Relaxed structures from a DFT study of a Si vacancy near the interface of SiO2 on Si0.75Ge0.25(001) strained to Si

They can include metastable forms and reference structures, such as a clean host or a free molecule. Learned potentials proposed many of the starting structures, and made any amorphous part.

A periodic cell (Ge20H6O69Si112, charge -2), relaxed in r2SCAN:
207
Lattice="10.8886 0 0 0 10.8886 0 0.5327 0.1803 30.2467" pbc="T T T"
O 2.798 8.185 0.171
O 8.358 2.726 0.29
Si 4.239 4.065 0.696
Si 1.649 7.084 0.653
Si 7.38 7.513 0.667
Si 9.147 9.131 0.706
Si 3.887 9.337 0.673
Si 7.242 1.592 0.761
H 1.23 2.572 0.935
Si 9.32 3.871 1.03
Si 0.949 1.145 1.22
Si 8.173 5.689 1.882
Si 5.665 2.791 2.031
Si 2.714 5.38 1.951
Si 0.086 8.21 1.981
Si 5.562 8.264 1.97
Si 8.301 10.842 2.05
Si 2.818 0.019 2.068
Si 10.148 1.058 2.918
Si 9.724 3.279 3.318
Si 7.207 4.047 3.307
Si 4.291 6.685 3.254
Si 4.247 1.419 3.356
Si 1.295 4.086 3.412
Si 9.674 6.816 3.368
Si 1.586 9.421 3.403
Si 6.87 9.609 3.436
Si 2.85 2.802 4.672
Ge 5.698 5.333 4.677
Si 3.04 8.117 4.687
Si 8.318 8.22 4.697
Ge 0.212 10.788 4.761
Ge 5.67 0.191 4.858
Ge 0.179 5.559 4.899
Ge 7.322 1.74 5.922
Si 9.637 3.894 5.904
Ge 1.568 1.379 6.109
Si 4.26 4.061 6.105
Ge 6.998 6.812 6.103
Si 9.636 9.536 6.149
Si 4.288 9.555 6.096
Ge 1.644 6.931 6.188
Si 8.306 0.098 7.441
Si 0.143 2.745 7.442
Si 5.684 2.714 7.423
Si 8.383 5.33 7.367
Si 2.947 5.445 7.508
Si 0.164 8.228 7.513
Si 5.616 8.195 7.489
Si 2.913 10.87 7.486
Si 4.284 1.392 8.783
Si 9.693 1.386 8.849
Si 1.559 4.051 8.811
Si 6.997 4.085 8.82
Si 9.7 6.75 8.759
Si 7.006 9.562 8.813
Si 4.268 6.841 8.875
Si 1.534 9.553 8.872
Si 8.363 8.149 10.124
Si 2.952 2.736 10.187
Si 8.351 2.757 10.227
Ge 5.646 5.445 10.238
Ge 11.06 5.402 10.193
Si 2.901 8.208 10.237
Ge 5.586 10.904 10.205
Ge 11.048 10.902 10.261
Ge 1.603 1.395 11.635
Ge 6.946 1.416 11.646
Si 4.273 4.071 11.63
Si 9.708 4.074 11.644
Ge 1.558 6.789 11.622
Ge 7.041 6.849 11.639
Si 9.652 9.466 11.573
Si 4.223 9.578 11.636
Si 8.278 10.814 12.931
Si 11.094 2.735 12.999
Si 2.963 5.429 13.017
Si 8.389 5.44 13.046
Si 10.983 8.109 12.96
Si 5.61 8.242 12.952
Si 5.581 2.781 13.11
Si 2.911 10.914 13.093
Si 9.662 1.288 14.196
Si 4.314 6.892 14.327
Si 1.464 9.441 14.273
Si 1.603 4.067 14.372
Si 7.023 4.138 14.449
Si 6.925 9.533 14.392
Si 4.229 1.427 14.529
Si 9.689 6.809 14.46
Si 10.934 10.752 15.55
Si 8.414 2.646 15.646
Si 2.841 8.158 15.664
Ge 11.134 5.42 15.78
Ge 5.811 5.737 15.805
Si 8.3 8.213 15.781
Si 3.059 2.978 15.919
Ge 5.623 10.921 15.877
O 1.094 0.87 16.316
Si 10.104 3.627 16.934
Si 4.245 4.609 17.05
Si 7.343 1.172 17.118
Si 1.848 6.579 17.096
Si 3.997 9.606 17.062
Si 9.447 9.756 17.055
Si 0.832 2.018 17.425
O 2.341 2.632 17.424
Ge 6.968 7.176 17.495
O 3.069 5.617 17.632
O 8.413 10.915 17.631
H 3.071 10.529 17.779
O 5.06 3.998 18.33
H 9.655 4.001 18.289
O 6.856 2.032 18.429
O 1.131 7.206 18.427
O 10.03 8.975 18.389
Si 5.362 8.561 18.597
O 0.336 1.255 18.771
Si 6.354 3.419 19.092
O 7.579 4.488 19.188
O 9.613 6.44 19.226
Si 10.663 7.688 19.151
Si 8.029 6.048 19.411
O 5.942 9.866 19.446
O 4.79 7.544 19.775
Si 10.917 1.283 20.35
O 5.853 3.113 20.588
O 11.077 8.179 20.642
O 9.324 1.226 20.712
O 0.655 2.654 20.905
Si 5.626 10.443 20.927
O 4.619 0.816 20.978
O 7.773 6.333 21.016
O 0.688 10.824 20.985
O 3.248 3.022 21.192
Si 4.698 2.372 21.429
Si 4.586 7.698 21.378
O 7.017 10.954 21.549
Si 10.917 9.472 21.596
O 1.58 5.01 21.66
O 3.066 7.282 21.738
Si 8.578 0.285 21.816
Si 1.784 3.389 21.788
O 4.926 9.24 21.771
O 9.325 9.734 21.801
O 5.551 6.735 22.238
Si 7.032 6.128 22.453
Si 2.337 6.108 22.58
O 6.942 4.564 22.888
O 5.162 2.548 22.972
O 0.727 9.201 23.018
O 8.726 0.959 23.269
O 1.557 2.829 23.283
O 3.453 5.253 23.38
O 1.355 6.756 23.678
O 7.731 6.925 23.682
Si 6.152 3.502 23.835
H 1.947 3.262 24.049
Si 0.653 8.113 24.209
O 10.023 7.749 24.54
O 7.162 2.547 24.649
Si 8.046 1.193 24.713
O 5.285 4.331 24.924
Si 3.876 5.116 24.931
Si 8.591 7.231 25.028
O 7.131 10.789 25.104
O 1.354 8.704 25.517
O 2.679 4.249 25.601
O 4.019 6.582 25.57
O 9.254 1.418 25.752
O 8.753 5.879 25.91
O 7.957 8.415 25.94
O 5.432 8.802 25.95
H 2.921 10.611 26.022
Si 6.847 9.579 26.163
O 0.661 2.723 26.291
Si 4.519 7.66 26.676
Si 2.184 9.512 26.655
Si 10.093 2.244 26.856
Si 1.923 3.558 26.864
O 9.27 3.589 27.224
O 3.236 8.431 27.286
Si 8.889 5.16 27.367
O 2.97 2.558 27.57
O 6.856 10.256 27.63
O 5.096 4.141 27.699
O 5.343 6.816 27.784
O 1.187 10.114 27.765
O 1.464 4.702 27.887
O 10.343 1.234 28.083
O 5.248 1.465 28.05
O 7.459 5.265 28.093
O 10.05 5.903 28.23
Si 4.384 2.803 28.322
Si 5.881 5.402 28.386
Si 6.106 0.273 28.759
Si 11.122 10.897 28.821
Si 0.529 5.431 28.997
O 10.065 9.827 29.412
H 7.574 7.424 29.492
O 1.39 6.676 29.559
O 5.101 10.193 29.573
O 7.225 0.994 29.658
O 4.13 3.12 29.885
O 1.113 0.618 30.015
O 5.594 5.325 29.971
O 11.033 4.376 30.155

A periodic cell (Ge20H6O69Si112, charge -2), relaxed in r2SCAN:
207
Lattice="10.8886 0 0 0 10.8886 0 0.5327 0.1803 30.2467" pbc="T T T"
O 2.776 8.229 0.186
O 8.268 2.756 0.269
Si 1.616 7.137 0.647
Si 4.361 4.133 0.689
Si 3.873 9.373 0.691
Si 1.19 1.36 0.843
Si 7.198 1.614 0.822
Si 9.101 9.189 0.849
Si 9.371 3.827 0.891
Si 7.383 7.494 0.851
Si 2.764 5.441 1.879
Si 2.761 0.09 2.03
Si 8.263 5.599 1.99
Si 0.058 8.246 2.023
Si 5.631 2.806 2.11
Si 5.524 8.332 2.069
Si 8.226 0.034 2.201
Si 10.768 2.631 2.317
Si 1.437 4.094 3.343
Si 4.145 6.827 3.291
Si 4.188 1.402 3.382
Si 6.975 4.206 3.422
Si 9.643 6.864 3.426
Si 1.409 9.6 3.407
Si 6.768 9.716 3.587
Si 9.427 1.35 3.722
Si 2.852 2.791 4.707
Ge 5.482 5.476 4.741
Si 2.837 8.21 4.693
Ge 0.099 5.439 4.783
Si 8.248 8.265 4.771
Ge 10.933 10.865 4.903
Ge 5.544 0.32 5.072
Ge 7.975 2.761 5.092
Si 4.376 3.888 6.124
Ge 1.557 6.806 6.145
Si 4.174 9.531 6.12
Ge 1.53 1.397 6.167
Si 9.652 4.069 6.197
Ge 6.938 6.827 6.161
Si 9.505 9.578 6.282
Si 6.111 2.205 6.953
Si 2.978 5.334 7.49
Si 8.323 5.421 7.547
Si 5.553 8.205 7.525
Si 10.991 8.168 7.534
Si 2.875 10.858 7.539
Si 8.085 0.203 7.564
Si 11.013 2.715 7.564
Si 4.417 1.359 8.657
Si 6.982 3.86 8.694
Si 9.653 1.319 8.917
Si 1.584 4.017 8.861
Si 4.251 6.769 8.869
Si 9.688 6.77 8.885
Si 1.514 9.483 8.877
Si 6.969 9.517 8.896
Si 3.034 2.664 10.132
Ge 5.646 5.293 10.147
Ge 11.066 5.359 10.239
Si 2.893 8.143 10.244
Si 8.333 8.127 10.214
Ge 5.538 10.869 10.235
Si 8.347 2.731 10.261
Ge 11.039 10.822 10.281
Ge 1.637 1.337 11.596
Si 4.273 4.016 11.624
Ge 7.008 6.73 11.617
Si 9.632 9.442 11.631
Ge 6.928 1.379 11.658
Si 9.71 4.027 11.676
Ge 1.55 6.756 11.654
Si 4.203 9.519 11.654
Si 5.6 8.164 12.938
Si 0.23 2.674 12.986
Si 2.965 5.38 13.017
Si 10.97 8.072 12.99
Si 8.26 10.795 12.962
Si 5.574 2.743 13.124
Si 8.38 5.389 13.064
Si 2.902 10.863 13.103
Si 9.669 1.255 14.207
Si 4.306 6.842 14.335
Si 1.455 9.403 14.294
Si 1.608 4.014 14.371
Si 6.913 9.474 14.383
Si 4.223 1.382 14.532
Si 7.018 4.092 14.467
Si 9.677 6.765 14.474
Si 10.927 10.715 15.566
Si 8.42 2.61 15.66
Si 2.84 8.117 15.671
Ge 11.136 5.375 15.775
Ge 5.803 5.695 15.815
Si 8.292 8.176 15.787
Si 3.062 2.932 15.925
Ge 5.623 10.875 15.869
O 1.087 0.829 16.338
Si 10.105 3.595 16.945
Si 7.339 1.131 17.118
Si 4.239 4.568 17.059
Si 1.845 6.538 17.098
Si 3.991 9.579 17.059
Si 9.438 9.719 17.063
Si 0.83 1.988 17.435
O 2.343 2.594 17.433
Ge 6.949 7.149 17.492
O 3.06 5.573 17.639
O 8.403 10.875 17.646
H 3.061 10.502 17.771
O 5.047 3.961 18.346
H 9.669 3.976 18.303
O 6.844 1.994 18.425
O 1.126 7.168 18.428
O 10.024 8.94 18.396
Si 5.35 8.543 18.598
O 0.332 1.242 18.79
Si 6.352 3.383 19.09
Si 10.657 7.65 19.149
O 7.575 4.455 19.175
O 9.607 6.402 19.212
Si 8.02 6.019 19.381
O 5.935 9.84 19.459
O 4.747 7.533 19.765
Si 10.921 1.252 20.366
O 5.87 3.079 20.594
O 11.064 8.135 20.646
O 9.33 1.195 20.737
O 0.667 2.608 20.947
Si 5.629 10.411 20.944
O 4.63 0.79 21.012
O 7.748 6.331 20.977
O 0.692 10.782 20.978
O 3.264 2.999 21.213
Si 4.716 2.351 21.446
Si 4.555 7.676 21.368
Si 10.921 9.434 21.594
O 7.024 10.91 21.57
O 1.583 4.976 21.667
O 3.032 7.278 21.742
Si 8.584 0.251 21.837
Si 1.799 3.358 21.81
O 4.923 9.207 21.782
O 9.333 9.703 21.823
O 5.515 6.684 22.201
Si 7.013 6.126 22.411
Si 2.319 6.093 22.581
O 6.973 4.567 22.873
O 5.188 2.549 22.986
O 0.746 9.171 23.011
O 8.73 0.928 23.29
O 1.589 2.819 23.316
O 3.458 5.27 23.382
O 7.694 6.979 23.612
O 1.318 6.717 23.679
Si 6.183 3.514 23.829
H 2.011 3.255 24.065
Si 0.635 8.086 24.201
O 9.991 7.768 24.516
Si 8.077 1.212 24.736
O 7.194 2.566 24.654
O 5.322 4.365 24.905
Si 3.908 5.138 24.922
Si 8.55 7.242 24.965
O 7.162 10.822 25.177
O 1.337 8.659 25.517
O 2.729 4.239 25.586
O 4.041 6.599 25.58
O 9.31 1.473 25.743
O 8.691 5.844 25.781
O 7.913 8.393 25.921
O 5.398 8.865 25.991
Si 6.846 9.589 26.197
H 2.779 10.632 26.151
O 0.722 2.742 26.409
Si 4.507 7.69 26.692
Si 2.089 9.463 26.708
Si 10.121 2.272 26.889
Si 2.002 3.605 26.893
O 9.301 3.636 27.222
Si 8.93 5.218 27.264
O 3.195 8.414 27.307
O 3.078 2.643 27.609
O 5.245 4.188 27.676
O 6.889 10.223 27.688
O 5.363 6.865 27.795
O 1.01 9.963 27.802
O 1.593 4.822 27.858
O 5.341 1.481 28.003
O 10.149 6.046 27.959
O 10.303 1.22 28.102
O 7.559 5.401 28.086
Si 4.532 2.851 28.293
Si 5.977 5.474 28.377
Si 6.117 0.27 28.779
Si 0.541 5.559 28.849
Si 10.996 10.83 28.846
O 1.332 6.778 29.547
O 9.89 9.854 29.511
O 5.057 10.231 29.573
O 7.191 0.971 29.746
H 7.587 7.484 29.659
O 4.377 3.151 29.867
O 10.877 4.472 29.893
O 5.72 5.39 29.97
O 1.018 0.472 30.05
H 2.254 2.614 30.234

A periodic cell (Ge20H6O69Si112, charge -2), relaxed in r2SCAN:
207
Lattice="10.8886 0 0 0 10.8886 0 0.5327 0.1803 30.2467" pbc="T T T"
H 1.688 2.531 0.195
O 8.288 2.698 0.238
O 2.755 8.205 0.174
Si 4.354 4.09 0.699
Si 1.613 7.101 0.653
Si 7.423 7.455 0.719
Si 3.863 9.346 0.659
Si 7.19 1.582 0.793
Si 9.134 9.158 0.799
Si 1.17 1.365 0.938
Si 9.37 3.782 0.88
Si 2.741 5.385 1.893
Si 8.23 5.564 1.917
Si 5.534 8.213 1.933
Si 2.792 0.074 2.043
Si 0.062 8.208 2.026
Si 5.697 2.829 2.117
Si 8.23 10.876 2.149
Si 10.666 2.577 2.407
Si 4.188 6.756 3.256
Si 4.258 1.402 3.368
Si 1.404 4.033 3.366
Si 7.206 4.071 3.436
Si 9.653 6.764 3.377
Si 6.793 9.537 3.425
Si 1.419 9.584 3.387
Si 9.201 1.355 3.797
Si 2.866 2.747 4.708
Ge 5.616 5.396 4.674
Si 2.863 8.177 4.676
Si 8.282 8.178 4.706
Ge 10.892 5.313 4.827
Ge 5.637 0.118 4.872
Ge 10.892 10.889 4.852
Ge 7.479 1.601 5.873
Si 9.412 3.845 6.087
Si 4.265 4.049 6.1
Ge 1.533 6.757 6.088
Ge 6.955 6.807 6.141
Si 4.202 9.531 6.104
Ge 1.49 1.405 6.154
Si 9.643 9.421 6.206
Si 5.768 2.728 7.352
Si 10.979 2.779 7.516
Si 2.923 5.408 7.499
Si 8.365 5.407 7.493
Si 0.182 8.112 7.515
Si 5.565 8.197 7.496
Si 2.877 10.883 7.494
Si 8.354 10.894 7.502
Si 4.319 1.398 8.737
Si 6.961 9.544 8.84
Si 9.698 1.354 8.895
Si 1.553 4.043 8.85
Si 6.995 4.077 8.853
Si 4.233 6.82 8.871
Si 9.691 6.779 8.855
Si 1.524 9.51 8.858
Si 2.981 2.73 10.181
Ge 5.607 5.423 10.247
Ge 11.054 5.389 10.237
Si 2.887 8.191 10.246
Si 8.341 8.173 10.176
Ge 5.565 10.911 10.216
Si 8.341 2.734 10.254
Ge 11.047 10.854 10.278
Ge 1.618 1.369 11.619
Ge 1.547 6.785 11.649
Ge 7.022 6.826 11.646
Si 9.634 9.472 11.62
Si 4.211 9.566 11.641
Ge 6.929 1.408 11.67
Si 4.261 4.056 11.657
Si 9.701 4.051 11.668
Si 11.1 2.707 12.997
Si 2.95 5.42 13.036
Si 10.97 8.1 12.986
Si 5.599 8.229 12.957
Si 8.263 10.82 12.965
Si 5.575 2.775 13.134
Si 8.377 5.425 13.059
Si 2.907 10.9 13.103
Si 9.66 1.285 14.216
Si 4.304 6.884 14.337
Si 1.456 9.434 14.287
Si 1.593 4.048 14.381
Si 6.913 9.52 14.403
Si 4.222 1.415 14.54
Si 7.019 4.13 14.47
Si 9.677 6.794 14.474
Si 10.929 10.744 15.565
Si 8.417 2.645 15.668
Si 2.835 8.152 15.674
Ge 11.125 5.404 15.789
Ge 5.801 5.732 15.814
Si 8.292 8.205 15.789
Si 3.054 2.965 15.927
Ge 5.616 10.911 15.887
O 1.091 0.86 16.332
Si 10.105 3.618 16.959
Si 7.338 1.161 17.125
Si 4.238 4.599 17.055
Si 1.844 6.568 17.098
Si 3.987 9.605 17.072
Si 9.441 9.747 17.065
Si 0.833 2.01 17.44
O 2.344 2.621 17.436
Ge 6.953 7.176 17.494
O 3.061 5.604 17.637
O 8.407 10.904 17.642
H 3.059 10.525 17.789
O 5.05 3.983 18.335
H 9.669 3.99 18.32
O 6.847 2.018 18.436
O 1.129 7.199 18.428
O 10.026 8.967 18.398
Si 5.352 8.561 18.603
O 0.339 1.25 18.788
Si 6.349 3.41 19.092
Si 10.658 7.675 19.15
O 7.574 4.481 19.171
O 9.609 6.427 19.206
Si 8.023 6.042 19.384
O 5.938 9.86 19.458
O 4.763 7.545 19.771
Si 10.923 1.267 20.366
O 5.861 3.11 20.592
O 11.07 8.155 20.645
O 9.331 1.21 20.73
O 0.665 2.63 20.936
Si 5.63 10.431 20.944
O 4.632 0.811 21.006
O 7.759 6.345 20.98
O 0.693 10.801 20.985
O 3.26 3.013 21.209
Si 4.713 2.37 21.444
Si 4.57 7.69 21.376
Si 10.921 9.45 21.598
O 7.025 10.932 21.567
O 1.584 4.992 21.672
O 3.049 7.281 21.745
Si 8.586 0.265 21.832
Si 1.796 3.373 21.809
O 4.926 9.225 21.781
O 9.331 9.715 21.813
O 5.534 6.707 22.214
Si 7.029 6.135 22.419
Si 2.333 6.1 22.587
O 6.982 4.573 22.869
O 5.189 2.562 22.983
O 0.741 9.181 23.014
O 8.739 0.935 23.286
O 1.579 2.822 23.308
O 3.467 5.263 23.382
O 7.725 6.975 23.618
O 1.343 6.734 23.687
Si 6.193 3.519 23.827
H 2.005 3.24 24.065
Si 0.652 8.1 24.21
O 10.016 7.759 24.54
O 7.198 2.563 24.646
Si 8.073 1.204 24.73
O 5.339 4.373 24.905
Si 3.911 5.121 24.924
Si 8.57 7.24 24.98
O 7.151 10.812 25.149
O 1.359 8.692 25.513
O 2.747 4.197 25.579
O 4.022 6.582 25.585
O 9.297 1.446 25.748
O 8.698 5.848 25.803
O 7.931 8.401 25.918
O 5.41 8.83 25.957
H 2.855 10.632 26.11
Si 6.843 9.58 26.176
O 0.709 2.734 26.365
Si 4.513 7.674 26.683
Si 2.14 9.491 26.691
Si 10.119 2.261 26.877
Si 1.98 3.593 26.879
O 9.296 3.62 27.207
Si 8.908 5.195 27.281
O 3.218 8.422 27.3
O 3.018 2.629 27.645
O 5.174 4.175 27.673
O 6.864 10.218 27.662
O 1.55 4.831 27.805
O 5.361 6.848 27.789
O 1.091 10.028 27.789
O 5.298 1.463 27.965
O 10.1 6.014 28.027
O 10.325 1.228 28.098
O 7.515 5.332 28.07
Si 4.489 2.826 28.298
Si 5.939 5.443 28.374
Si 6.083 0.262 28.749
Si 11.062 10.865 28.841
Si 0.525 5.516 28.863
H 7.668 7.451 29.517
O 9.982 9.848 29.483
O 5.023 10.218 29.537
O 1.325 6.73 29.559
O 7.155 0.969 29.709
O 4.381 3.095 29.879
O 10.922 4.387 29.895
O 1.076 0.54 30.036
O 5.681 5.362 29.966

A periodic cell (Ge20H6O69Si112, charge -2), relaxed in r2SCAN:
207
Lattice="10.8886 0 0 0 10.8886 0 0.5327 0.1803 30.2467" pbc="T T T"
O 2.842 8.259 0.17
O 8.341 2.769 0.255
Si 1.7 7.148 0.63
Si 3.955 9.386 0.667
Si 1.349 1.395 0.783
Si 4.561 4.17 0.757
Si 7.517 7.533 0.814
Si 7.308 1.631 0.884
Si 9.438 3.849 0.877
Si 9.218 9.27 0.915
Si 2.865 5.442 1.849
Si 2.881 0.116 2.024
Si 8.324 5.62 1.984
Si 0.155 8.244 2.021
Si 5.61 8.3 1.985
Si 10.907 2.638 2.227
Si 8.382 0.145 2.316
Si 5.853 2.878 2.254
Si 1.506 4.12 3.3
Si 4.229 6.817 3.259
Si 4.29 1.47 3.384
Si 9.748 6.829 3.396
Si 1.523 9.595 3.367
Si 6.879 9.641 3.464
Si 7.262 4.243 3.633
Si 9.64 1.559 3.825
Si 2.86 2.786 4.707
Ge 5.54 5.47 4.731
Si 2.861 8.158 4.668
Si 8.301 8.201 4.709
Ge 10.83 5.214 4.782
Ge 0.143 10.842 4.836
Ge 5.593 0.13 4.881
Si 8.973 3.432 5.478
Ge 1.436 6.738 6.048
Ge 7.122 1.616 6.148
Si 4.19 4.082 6.144
Ge 6.919 6.862 6.144
Si 4.158 9.525 6.125
Ge 1.512 1.405 6.165
Si 9.6 9.498 6.18
Si 8.235 5.2 7.249
Si 10.744 2.695 7.303
Si 5.518 2.711 7.529
Si 2.792 5.406 7.492
Si 10.952 8.089 7.474
Si 5.492 8.183 7.518
Si 2.811 10.847 7.518
Si 8.239 10.881 7.529
Si 1.343 3.983 8.714
Si 9.56 6.63 8.694
Si 4.144 1.347 8.843
Si 6.902 4.066 8.841
Si 1.427 9.46 8.837
Si 9.617 1.33 8.869
Si 4.141 6.788 8.864
Si 6.882 9.501 8.863
Si 8.253 8.048 10.102
Si 2.762 2.703 10.155
Si 8.258 2.713 10.225
Ge 10.936 5.346 10.168
Ge 5.52 5.398 10.243
Si 2.802 8.163 10.232
Ge 5.489 10.878 10.24
Ge 10.947 10.807 10.251
Ge 1.483 1.328 11.625
Si 4.128 4.017 11.601
Si 9.609 4.026 11.643
Ge 1.445 6.737 11.595
Ge 6.929 6.79 11.641
Si 9.541 9.383 11.555
Si 4.12 9.531 11.64
Ge 6.859 1.386 11.657
Si 5.516 8.199 12.95
Si 8.187 10.759 12.916
Si 10.99 2.679 12.993
Si 2.854 5.388 12.999
Si 8.288 5.391 13.042
Si 10.885 8.055 12.952
Si 5.465 2.744 13.09
Si 2.812 10.871 13.088
Si 9.57 1.23 14.189
Si 4.221 6.84 14.312
Si 1.37 9.391 14.265
Si 1.506 4.02 14.355
Si 6.918 4.092 14.436
Si 6.834 9.494 14.384
Si 4.136 1.382 14.518
Si 9.596 6.76 14.452
Si 10.853 10.708 15.549
Si 8.317 2.597 15.625
Si 2.766 8.118 15.65
Ge 11.044 5.375 15.771
Ge 5.726 5.7 15.798
Si 8.22 8.181 15.764
Si 2.981 2.947 15.895
Ge 5.536 10.885 15.872
O 1.016 0.817 16.325
Si 10.013 3.576 16.91
Si 4.17 4.567 17.044
Si 9.365 9.72 17.048
Si 7.26 1.134 17.112
Si 1.777 6.535 17.072
Si 3.916 9.568 17.062
Si 0.758 1.989 17.41
O 2.264 2.607 17.399
Ge 6.886 7.156 17.471
O 2.989 5.57 17.621
O 8.33 10.878 17.625
H 2.982 10.488 17.771
H 9.564 3.935 18.269
O 4.977 3.952 18.33
O 6.786 2 18.424
O 1.075 7.191 18.394
O 9.956 8.947 18.383
Si 5.299 8.545 18.6
O 11.185 1.273 18.79
Si 6.291 3.394 19.078
O 7.509 4.473 19.145
Si 10.605 7.654 19.121
O 9.566 6.397 19.16
Si 7.977 6.028 19.352
O 5.891 9.845 19.453
O 4.733 7.524 19.776
Si 10.92 1.246 20.371
O 5.835 3.105 20.591
O 11.028 8.121 20.617
O 9.332 1.182 20.746
O 0.697 10.761 20.938
O 0.679 2.581 20.987
O 7.746 6.346 20.951
Si 5.633 10.399 20.956
O 4.654 0.789 21.055
O 3.269 2.969 21.295
Si 4.563 7.661 21.384
Si 4.736 2.349 21.488
Si 10.935 9.418 21.575
O 7.044 10.871 21.564
O 1.602 4.951 21.716
Si 8.597 0.236 21.85
O 3.047 7.251 21.766
O 4.929 9.193 21.792
Si 1.798 3.332 21.867
O 9.358 9.695 21.851
O 5.537 6.677 22.211
Si 7.046 6.137 22.403
Si 2.345 6.07 22.621
O 7.036 4.576 22.861
O 5.262 2.553 23.009
O 0.809 9.146 22.963
O 8.746 0.926 23.293
O 1.567 2.81 23.377
O 3.492 5.267 23.429
O 7.743 7.001 23.589
O 1.338 6.702 23.709
Si 6.261 3.529 23.839
H 2.021 3.225 24.119
Si 0.684 8.101 24.187
O 10.031 7.831 24.504
O 7.274 2.593 24.673
Si 8.152 1.234 24.758
O 5.414 4.395 24.911
Si 8.601 7.268 24.944
Si 3.99 5.147 24.956
O 7.24 10.854 25.231
O 1.416 8.693 25.476
O 2.853 4.217 25.645
O 4.137 6.612 25.607
O 9.422 1.509 25.717
O 8.768 5.862 25.739
O 7.956 8.397 25.919
O 5.459 8.908 26.058
Si 6.922 9.611 26.24
H 2.855 10.642 26.178
O 0.852 2.734 26.466
Si 4.574 7.709 26.729
Si 2.144 9.469 26.7
Si 10.22 2.296 26.886
Si 2.125 3.605 26.961
O 9.403 3.669 27.189
Si 9.026 5.251 27.226
O 3.233 8.409 27.31
O 3.203 2.679 27.725
O 5.346 4.226 27.722
O 7.013 10.237 27.733
O 5.431 6.895 27.843
O 1.026 9.955 27.759
O 1.692 4.843 27.884
O 10.255 6.085 27.894
O 5.494 1.516 28.018
O 10.355 1.242 28.102
O 7.662 5.449 28.057
Si 4.684 2.875 28.361
Si 6.091 5.514 28.406
Si 6.222 0.284 28.814
Si 0.614 5.597 28.83
Si 11.098 10.871 28.832
O 1.399 6.816 29.531
O 5.113 10.247 29.541
H 7.783 7.547 29.604
O 10.007 9.95 29.584
O 1.24 0.534 29.925
O 7.249 0.946 29.856
O 10.905 4.524 29.86
O 4.646 3.135 29.954
O 5.895 5.421 30.008
H 2.475 2.665 30.239
